Relaxed structures: amorphous Ta0.6Ge0.4O1.67N0.42 on 4H-SiC

The learned potential PET-MAD made the insulator by melting and quenching. DFT then relaxed each cell, the stacks only partly.

A cell of the glass alone (Ge14N15O58Ta21), relaxed in r2SCAN:
108
Lattice="11.7564 -0.25 -0.0056 -0.25 11.9327 0.0831 -0.0056 0.0831 11.8889" pbc="T T T"
O 1.374 8.762 0.116
Ge 1.419 3.118 0.407
O 10.577 9.641 0.383
O 2.799 11.087 0.441
O 7.712 10.644 0.58
O -0.006 3.915 0.977
O 9.296 5.248 0.982
N 5.463 0.938 1.172
Ge 4.864 7.278 1.308
N 6.433 8.107 1.439
Ta 3.522 0.622 1.486
O 2.293 2.087 1.532
N 4.698 5.489 1.606
Ta 2.261 9.531 1.633
Ta 8.421 6.889 1.829
O 3.749 8.504 1.947
Ta 7.129 9.703 2.128
O 6.218 3.038 2.69
O 8.64 8.749 2.655
Ge 5.851 4.736 2.796
O 2.444 11.158 2.751
O 1.131 8.797 2.921
N 7.182 5.972 2.987
O 8.263 1.006 3.142
Ta 6.363 1.135 3.12
O 6.134 10.976 3.057
O 9.816 6.549 3.201
O 4.276 0.801 3.409
O 1.582 1.295 4.144
O 5.363 4.981 4.542
O 0.773 10.817 4.598
Ta 2.587 11.875 4.692
O 5.531 7.933 4.818
Ta 0.888 9.02 4.88
O 10.552 0.326 4.954
Ta 9.802 6.608 5.023
Ta 8.781 1.056 5.053
N 6.667 1.35 5.057
Ta 6.582 6.271 5.139
O 1.71 7.187 5.131
N 3.136 9.933 5.086
O 10.873 8.19 5.186
O 9.436 2.83 5.257
O 7.959 10.846 5.34
Ge 0.36 1.225 5.435
O 10.975 5.23 5.492
O 8.27 5.484 5.455
O 8.182 7.921 5.572
Ta 4.383 8.901 5.995
N 3.888 1.043 6.089
Ge 10.814 3.554 6.156
N 0.46 2.774 6.279
Ge 5.586 1.535 6.443
N 1.463 0.162 6.575
O 3.026 4.981 6.598
Ge 2.183 6.525 6.634
Ta 7.882 9.522 6.564
O 1.034 9.282 6.873
O 8.743 1.008 7.034
O 6.047 6.175 7.029
O 3.586 7.535 7.039
O 5.523 3.193 7.141
N 5.926 9.689 7.07
Ge 2.659 1.361 7.378
O 9.313 10.278 7.568
O 6.092 0.532 7.818
O 10.512 4.129 7.844
Ta 4.13 4.199 7.892
O 0.999 6.353 7.921
O 3.444 10.01 7.902
Ta 1.6 10.62 8.037
Ge 9.49 -0.021 8.181
O 9.915 6.927 8.221
O 7.579 8.054 8.53
N 2.943 2.85 8.555
Ge 5.043 9.939 8.67
O 10.983 0.731 8.802
Ta 11.141 5.59 8.804
Ta 5.938 6.855 8.837
N 2.629 0.285 8.934
Ge 6.764 0.355 9.408
N 4.6 5.327 9.389
O 4.989 8.351 9.423
O 0.523 10.15 9.535
N 8.193 11.669 9.732
Ta 8.826 7.285 9.898
Ge 2.549 1.695 9.982
O 9.569 9.246 10.044
O 5.447 10.966 10.012
O 9.447 5.38 10.144
O 7.094 6.276 10.155
O 6.542 1.826 10.293
Ge 11.074 1.455 10.414
O 0.077 5.01 10.428
O 11.098 7.198 10.421
N 1.018 2.133 10.86
O 9.915 2.703 10.908
Ta -0.17 9.123 10.958
O 3.752 1.733 11.283
Ta 9.116 10.675 11.267
O 10.527 0.179 11.477
Ta 4.262 5.153 11.451
Ge 5.496 2.079 11.644
Ta 10.356 4.406 11.614
O 4.216 7.058 11.556
O 5.577 3.817 11.729
O 2.601 4.376 11.671
O 8.634 7.582 11.822

A cell of the glass alone (Ge14N15O58Ta21), relaxed in r2SCAN:
108
Lattice="12.1746 0.0179 -0.1681 0.0179 11.975 -0.0538 -0.1681 -0.0538 11.9626" pbc="T T T"
O 2.132 2.648 0.043
O 1.324 5.191 0.229
O 2.21 11.661 0.166
Ge 9.63 6.832 0.341
O 4.421 8.963 0.298
O 8.177 5.743 0.392
Ge 0.391 2.569 0.453
N 11.889 0.903 0.76
O 5.815 6.814 1.035
O 11.104 6.198 1.1
Ge 1.172 0.012 1.629
O 3.68 4.401 1.811
Ge 0.332 5.304 1.874
O 8.928 7.574 1.915
N 0.204 3.479 2.02
Ta 4.936 8.213 1.99
O 1.97 1.246 2.635
O 6.353 9.195 2.715
N 1.662 6.224 2.802
O 3.629 9.562 2.806
N 0.884 10.692 2.848
O 10.044 9.952 3.005
O 4.307 6.921 3.187
Ge 1.172 2.661 3.338
Ta 3.318 5.251 3.427
Ta 9.573 8.023 3.534
O 11.896 5.388 3.706
O 11.552 8.19 3.705
Ta 2.436 10.314 4.013
Ta 11.539 10.272 4.016
O 2.387 3.659 4.056
O 10.659 0.025 4.472
O 9.469 6.369 4.478
Ta 6.731 9.819 4.477
Ta 0.956 6.93 4.551
O 1.811 8.651 4.636
O 0.232 2.12 4.699
O 8.403 8.948 4.729
O 3.636 11.699 4.697
O 6.347 11.593 4.847
O 4.631 4.764 4.905
Ge 10.782 5.331 5.082
O 2.527 6.156 5.391
O 1.091 11.018 5.431
Ta 10.97 1.498 5.553
N 10.412 3.665 5.62
N 5.657 8.899 5.63
Ta 4.789 0.626 5.914
O 6.059 2.076 5.884
N 11.828 6.623 5.92
N 11.263 9.609 6.071
Ta 3.881 5.175 6.547
O 9.323 1.615 6.66
O 11.824 0.605 6.943
O 3.533 1.606 6.982
O 3.157 9.268 6.976
Ge 0.232 10.867 6.999
Ge 9.403 3.323 7.057
Ge 4.919 9.555 7.074
O 2.441 4.181 7.242
Ta 11.163 7.945 7.234
O 7.766 4.044 7.265
N 5.212 11.38 7.33
Ge 6.362 2.984 7.351
O 4.76 6.556 7.47
O 4.97 3.934 7.647
O 9.858 6.678 7.739
O 0.595 7.991 8.287
Ta 2.55 2.636 8.418
O 7.526 7.025 8.369
N 1.115 10.538 8.513
O 6.572 1.738 8.611
O 0.674 2.707 8.632
Ta 2.309 8.932 8.619
N 9.994 3.933 8.652
Ge 5.85 7.214 8.689
N 5.264 8.93 8.733
O 7.809 10.762 8.762
Ta 6.343 11.858 8.827
Ta 8.796 5.595 9.021
O 10.458 9.064 9.105
Ge 11.651 3.708 9.336
O 2.66 0.906 9.442
O 2.657 7.198 9.385
O 0.397 5.22 9.509
O 3.209 3.523 9.885
O 7.2 5.003 9.945
O 2.945 9.929 10.11
O -0.003 0.53 10.233
Ta 1.684 11.57 10.202
O 5.326 11.359 10.302
O 5.569 7.043 10.443
Ta 8.693 9.816 10.396
O 9.716 6.068 10.501
Ta 1.476 6.266 10.603
Ge 11.267 8.787 10.699
Ta 5.244 9.418 10.729
O 11.377 3.172 10.974
N 9.392 11.408 11.009
O 0.475 7.73 11.141
N 7.012 9.422 11.225
Ge 11.079 11.846 11.249
O 3.266 5.805 11.307
O -0.118 10.271 11.38
Ta 6.307 5.592 11.589
N 9.723 8.464 11.564
O 5.225 4.037 11.813
Ta 3.258 4.04 11.878

A cell of the glass alone (Ge14N15O58Ta21), relaxed in r2SCAN:
108
Lattice="11.5058 0.2556 0.0193 0.2556 11.968 0.0176 0.0193 0.0176 12.0331" pbc="T T T"
Ta 5.617 5.307 0.025
O 1.718 7.413 0.261
O 2.884 2.411 0.541
O 9.708 10.676 0.458
O 8.924 6.614 0.667
O 7.357 9.024 0.676
O 7.603 1.243 0.867
Ge 5.825 1.445 0.88
Ta 7.894 10.799 0.927
Ge 9.146 2.136 1.07
O 4.221 6.069 1.069
O 9.265 3.851 1.368
O 3.434 11.623 1.437
Ta 1.9 10.547 1.508
O 6.732 5.095 1.592
O 6.02 11.756 1.619
O 1.721 5.047 1.715
Ge 8.438 5.325 1.768
Ta 2.548 6.778 1.808
O 5.299 2.714 1.935
Ta 2.081 3.194 2.041
O 2.541 8.876 2.122
N 0.683 2.074 2.337
O 0.507 11.198 2.549
N 9.5 1.231 2.651
O 6.838 7.515 2.825
O 8.092 10.316 2.835
Ta 4.574 11.376 3.062
Ge 11.265 1.089 3.153
N 1.447 7.158 3.443
O 3.942 7.167 3.399
O 3.216 3.221 3.511
O 8.877 5.595 3.464
O 5.59 9.928 3.562
Ge 5.593 6.594 3.665
O 2.933 10.633 3.827
Ta 5.127 2.97 3.913
O 5.488 4.857 3.906
O 4.621 0.952 3.957
O 6.955 2.384 3.995
Ta 7.351 9.04 4.024
Ge 8.532 1.721 4.134
O 0.199 4.377 4.21
Ta 2.61 8.749 4.317
Ge 0.996 5.927 4.603
O 9.057 8.268 4.6
O 9.489 3.123 4.667
O 11.418 0.979 4.932
Ta 9.921 4.886 4.865
O 6.136 7.428 5.152
O 8.673 0.616 5.439
O 10.929 6.692 5.364
O 10.257 10.402 5.545
O 3.942 8.786 5.594
N 1.16 8.856 5.604
O 7.239 9.874 5.723
O 4.758 2.992 5.871
O 2.118 5.702 5.903
Ta 10.407 8.578 5.893
Ta 10.649 12.124 6.29
O 9.404 4.892 6.719
Ta 4.952 7.562 6.767
O 5.158 5.63 6.856
Ge 1.292 9.373 7.396
Ge 7.473 9.382 7.414
O 0.418 10.912 7.352
Ta 4.738 3.931 7.469
N 9.174 8.585 7.451
O 3.212 7.373 7.602
Ta 1.653 6.277 7.714
O 9.956 1.208 7.797
N 0.249 7.757 7.77
O 0.418 4.75 7.853
N 6.099 8.389 7.928
O 3.105 4.734 8.231
O 6.404 3.811 8.332
Ge 10.257 4.725 8.255
O 7.876 10.818 8.355
N 2.292 9.613 8.894
O 4.366 2.493 8.985
Ta 10.061 7.976 9.105
O 9.779 3.382 9.232
O 9.916 6.134 9.256
N 5.154 11.182 9.322
N 7.476 1.355 9.571
Ta 9.432 1.514 9.636
Ge 6.864 11.603 9.563
N 1.973 6.527 9.801
Ta 6.185 2.83 9.999
Ge 2.87 4.973 10.039
Ta 3.503 10.706 9.956
O 10.405 11.741 10.015
O 2.5 0.503 10.341
O 1.943 3.475 10.287
O 8.617 8.284 10.336
N 11.277 8.966 10.357
Ta 1.75 8.347 10.593
Ta 3.276 2.158 10.71
N 4.419 4.424 10.803
O 3.464 9.257 11.188
Ge 10.973 10.575 11.196
O 7.324 11.162 11.207
N 5.168 1.64 11.275
O 6.95 3.937 11.279
O 6.405 6.823 11.269
O 9.864 1.887 11.541
Ge 7.865 7.673 11.771
N 1.159 10.358 11.818

A cell of the glass alone (Ge14N15O58Ta21), relaxed in r2SCAN:
108
Lattice="11.8991 -0.0419 0.0542 -0.0419 11.1079 0.0131 0.0542 0.0131 11.7636" pbc="T T T"
Ge 10.873 0.5 0.136
O 6.421 6.13 0.069
Ta 7.493 9.934 0.206
O 3.778 2.532 0.272
O 9.198 11.023 0.487
O 3.292 5.661 0.809
O 8.283 8.333 0.894
O 2.221 10.743 0.892
Ta 1.22 9.057 1.044
Ta 2.278 1.513 1.084
N 1.137 6.907 1.083
N 0.119 1.385 1.207
Ge 7.532 6.764 1.217
Ge 11.42 6.112 1.383
O 6.453 10.734 1.516
N 11.418 4.372 1.753
O 8.812 5.67 1.777
O 3.985 1.063 2.232
O 11.568 9.191 2.236
Ta 2.739 6.535 2.41
O 1.844 2.638 2.516
N 2.567 8.524 2.462
Ta 11.77 2.8 2.606
O 7.17 1.698 2.784
O 6.912 6.865 2.851
Ta 5.522 0.573 3.049
O 10.857 6.816 2.961
O 10.071 1.98 3.148
O 4.371 6.587 3.251
O 9.441 10.287 3.442
Ta 8.608 0.879 3.645
O 1.584 5.731 3.679
Ta 8.836 6.02 3.697
Ta 10.601 8.784 3.817
Ge 3.116 9.46 3.886
O 4.746 10.069 3.879
Ge 5.844 6.024 4.113
O 1.938 10.804 4.114
O 5.032 4.43 4.238
O 9.006 7.805 4.298
O 0.352 3.42 4.542
O 7.022 10.892 4.525
O 7.446 5.237 4.628
O 10.127 5.008 4.675
Ta 0.026 5.672 4.765
N 5.163 1.515 4.904
O 5.865 7.402 5.214
O 11.369 9.99 5.212
N 11.666 7.478 5.313
O 3.06 8.458 5.338
O 8.672 1.65 5.382
Ge 4.712 3.185 5.386
Ge 0.994 11.036 5.558
O 2.951 3.466 5.693
O 11.822 1.304 5.988
Ta 5.963 0.098 6.11
Ta 1.246 3.056 6.213
O 2.204 1.154 6.45
N 0.713 4.964 6.543
Ta 9.992 1.471 6.704
Ge 6.507 7.865 6.739
Ta 11.528 8.592 6.928
O 1.249 9.849 6.855
N 4.228 10.457 6.92
O 5.287 3.547 7.002
O 7.924 6.843 7.073
O 9.804 9.124 7.115
N 6.99 9.57 7.121
Ta 3.309 8.594 7.206
O 6.558 1.256 7.405
O 1.872 7.341 7.593
O 4.875 7.711 7.552
N 10 2.925 7.798
O 11.059 6.819 7.835
Ta 3.074 0.404 8.018
Ge 0.756 6.024 7.969
N 9.408 0.346 8.165
O 1.022 2.826 8.221
O 7.381 4.369 8.22
Ta 6.237 2.916 8.533
Ta 8.4 9.788 8.461
Ge 7.875 5.969 8.584
N 4.037 1.75 8.918
O 2.818 9.676 8.882
O 11.801 8.799 8.988
O 1.236 0.301 9.109
Ge 9.38 1.921 9.243
O 6.795 7.125 9.331
O 9.345 5.814 9.525
Ge 0.547 1.916 9.634
O 9.296 8.49 9.634
O 7.724 2.214 9.669
O 0.578 6.137 9.73
Ta 10.607 7.176 9.876
Ge 1.141 9.695 9.875
O 5.361 3.81 9.978
O 2.611 4.676 10.038
O 7.604 10.434 10.067
Ta 3.618 3.13 10.299
N 4.004 7.051 10.314
N 10.791 1.688 10.407
Ge 5.689 7.292 10.7
O 1.768 2.174 10.883
Ta 2.437 6.443 11.009
N 1.696 8.427 11.015
O 6.062 8.847 11.418
O 11.879 10.195 11.373
O 10.661 6.854 11.713

A cell of the glass alone (Ge14N15O58Ta21), relaxed in r2SCAN:
108
Lattice="11.9336 -0.0393 0.0412 -0.0393 11.8835 -0.0321 0.0412 -0.0321 11.9908" pbc="T T T"
N 1.277 8.187 0.018
Ge 0.504 0.056 0.121
O 4.206 1.152 0.193
O 6.995 1.742 0.29
N 2.091 11.293 0.538
N 11.61 10.319 0.614
O 9.393 3.039 0.724
O 11.684 1.44 0.84
O 9.912 8.414 0.821
O 8.754 5.681 0.929
O 4.083 9.602 0.872
Ta 8.129 7.418 1.014
Ge 1.366 9.652 1.032
N 8.891 11.43 1.086
O 6.287 7.081 1.305
Ta 3.97 11.537 1.261
Ta 4.556 7.902 1.503
Ge 10.04 10.131 1.49
O 5.908 11.4 1.498
Ta 7.52 0.476 1.839
O 5.1 3.007 1.845
Ta 8.72 4.12 2.15
O 3.131 6.975 2.347
O 7.032 4.773 2.624
O 8.125 8.038 2.844
N 1.812 9.297 2.757
N 7.868 2.389 3.034
O 3.673 0.046 3.093
O 0.208 6.614 3.074
O 5.365 8.67 3.168
N 10.288 9.895 3.271
O 10.01 4.719 3.361
Ta 5.928 3.388 3.512
Ta 1.799 7.507 3.631
O 7.615 11.816 3.694
Ge 6.783 8.202 4.03
O 4.471 4.612 4.053
Ge 10.903 5.993 4.213
O 10.179 0.993 4.261
Ge 1.554 10.2 4.348
O 5.294 1.786 4.361
Ge 10.729 11.26 4.432
O 0.526 11.598 4.372
Ge 8.449 1.337 4.474
Ge 9.429 8.992 4.626
Ta 4.097 0.389 5.023
O 6.346 6.794 4.99
N 9.761 7.202 4.994
N 3.324 7.342 5.031
O 0.915 8.629 4.97
O 7.714 9.203 5.103
O 6.895 4.032 5.208
O 0.104 5.29 5.314
Ta 4.678 5.966 5.304
N 3.072 10.45 5.293
O 2.779 1.511 5.754
O 10.076 10.255 5.751
Ge 3.449 8.858 6.134
N 8.408 1.855 6.229
O 5.289 11.715 6.238
O 0.27 2.795 6.575
N 9.636 4.804 6.649
Ta 7.913 3.615 6.745
Ge 11.427 4.341 6.746
Ge 9.644 6.671 6.765
O 4.426 5.257 6.948
O 5.012 9.057 6.868
Ge 1.821 2.147 7.083
O 0.419 10.338 7.188
O 11.105 7.519 7.33
O 2.247 8.303 7.316
O 6.199 3.516 7.715
O 2.873 3.218 7.943
O 8.401 7.166 7.852
Ta 5.759 10.607 7.856
O 10.438 0.301 7.987
Ta 0.562 8.582 7.984
O 1.482 0.831 8.169
O 0.066 5.068 8.19
O 7.261 0.092 8.287
Ta 8.748 1.153 8.412
O 8.533 2.993 8.539
Ta 4.573 3.864 8.527
Ta 0.051 11.553 8.61
O 6.945 9.376 8.897
O 4.519 11.093 8.933
O 4.49 5.407 9.556
O 0.668 7.391 9.561
Ta 7.956 8.019 9.575
O 3.251 8.313 9.65
O 0.193 9.819 9.556
O 9.796 8.5 9.92
O 6.916 6.463 10.045
O 4.894 2.771 10.062
Ta 0.099 5.139 10.097
O 9.273 1.15 10.25
O 11.875 0.412 10.517
N 11.386 3.365 10.564
O 1.878 5.312 10.616
Ta 2.548 7.215 10.793
Ge 5.503 5.913 10.931
Ta 11.302 8.072 11.122
N 10.952 6.278 11.224
Ta 10.496 2.041 11.462
O 7.717 8.402 11.487
O 5.999 4.464 11.771
N 4.273 6.878 11.813
Ta 5.483 2.616 11.952

A cell of the glass alone (Ge14N15O58Ta21), relaxed in r2SCAN:
108
Lattice="11.8378 -0.0095 0.0598 -0.0095 11.7584 0.1794 0.0598 0.1794 11.4951" pbc="T T T"
Ge 2.552 2.445 0.114
O 8.541 8 0.255
O 10.76 0.408 0.56
O 9.038 10.362 0.615
O 6.699 3.796 0.844
N 0.957 2.197 0.89
Ta 8.586 4.023 0.914
O 4.042 2.076 1.016
O 5.214 8.465 0.958
Ta 6.946 9.295 0.968
N 11.185 7.107 1.152
O 4.596 5.652 1.309
Ge 2.048 9.97 1.364
O 10.503 3.476 1.515
Ta 4.735 0.273 1.598
N 2.318 8.136 1.683
O 0.372 10.303 1.659
Ge 9.327 7.569 1.822
Ge 10.44 10.661 1.798
O 0.979 4.886 1.891
N 6.563 10.984 1.938
Ta 4.107 7.311 1.989
O 9.023 5.783 2.24
Ta 0.912 6.781 2.188
N 3.243 11.034 2.156
Ta 0.287 3.207 2.35
N 7.6 8.217 2.514
N 10.182 8.966 2.793
O 8.242 3.588 2.878
O 5.414 1.202 3.148
N 9.512 11.635 3.094
O 2.832 6.066 3.213
Ge 7.678 11.513 3.251
O 4.914 7.802 3.601
O 0.215 7.023 3.831
Ge 6.646 7.684 3.908
O 7.856 1.358 4.04
N 11.034 2.297 4.043
N 1.609 3.3 4.072
O 4.685 3.711 4.095
Ta 8.44 4.999 4.066
O 6.843 5.911 4.06
Ge 9.737 1.066 4.282
Ta 3.062 4.557 4.301
Ta 10.74 8.469 4.541
Ta 6.074 2.349 4.554
O 9.712 6.546 4.709
O 7.29 10.603 4.706
N 0.275 9.621 5.047
Ge 0.331 2.808 5.313
O 7.266 3.691 5.489
O 9.478 4.325 5.616
O 6.836 8.075 5.554
O 9.347 9.087 5.834
O 5.434 1.537 5.926
N 9.647 0.275 5.96
O 2.891 5.121 6.039
Ge 8.465 10.636 6.013
O 0.097 4.399 6.191
Ta 10.599 5.837 6.406
O 11.486 7.502 6.672
O 0.327 1.82 6.779
Ge 0.485 9.232 6.755
Ta 8.4 3.632 7.25
O 8.891 6.646 7.174
Ta 7.612 8.177 7.255
O 7.571 10.109 7.435
O 4.585 3.654 7.514
O 9.826 2.419 7.62
Ge 3.137 4.591 7.715
Ta 10.677 0.437 7.784
O 1.722 8.615 7.823
O 11.729 10.636 7.761
O 7.172 2.311 7.855
N 10.234 4.849 8.109
N 6.233 7.422 8.146
O 1.719 3.786 8.265
Ge 5.549 2.507 8.42
Ta 11.66 3.369 8.441
O 4.797 0.956 8.555
O 7.745 4.79 8.562
O 3.445 6.07 8.553
O 3.084 10.648 8.698
Ge 4.927 6.843 9.098
O 8.797 8.166 9.097
O 9.444 11.273 9.075
Ta 9.092 6.149 9.239
N 11.351 1.536 9.357
Ta 2.475 8.998 9.529
O 10.848 6.595 9.783
O 4.101 8.214 9.862
Ta 3.683 11.886 9.973
O 5.501 3.116 10.068
O 2.546 1.534 10.214
O 11.643 3.867 10.239
Ta 9.044 9.789 10.26
O 5.579 5.826 10.365
O 1.362 7.816 10.507
O 10.892 9.293 10.49
O 7.154 9.866 10.579
Ge 11.5 7.715 10.929
O 8.715 5.483 11.006
O 2.414 10.338 11.044
O 3.181 4.211 11.149
Ta 11.017 2.176 11.185
O 9.133 2.757 11.269
Ta 5.113 4.394 11.429
O 4.898 11.684 11.362
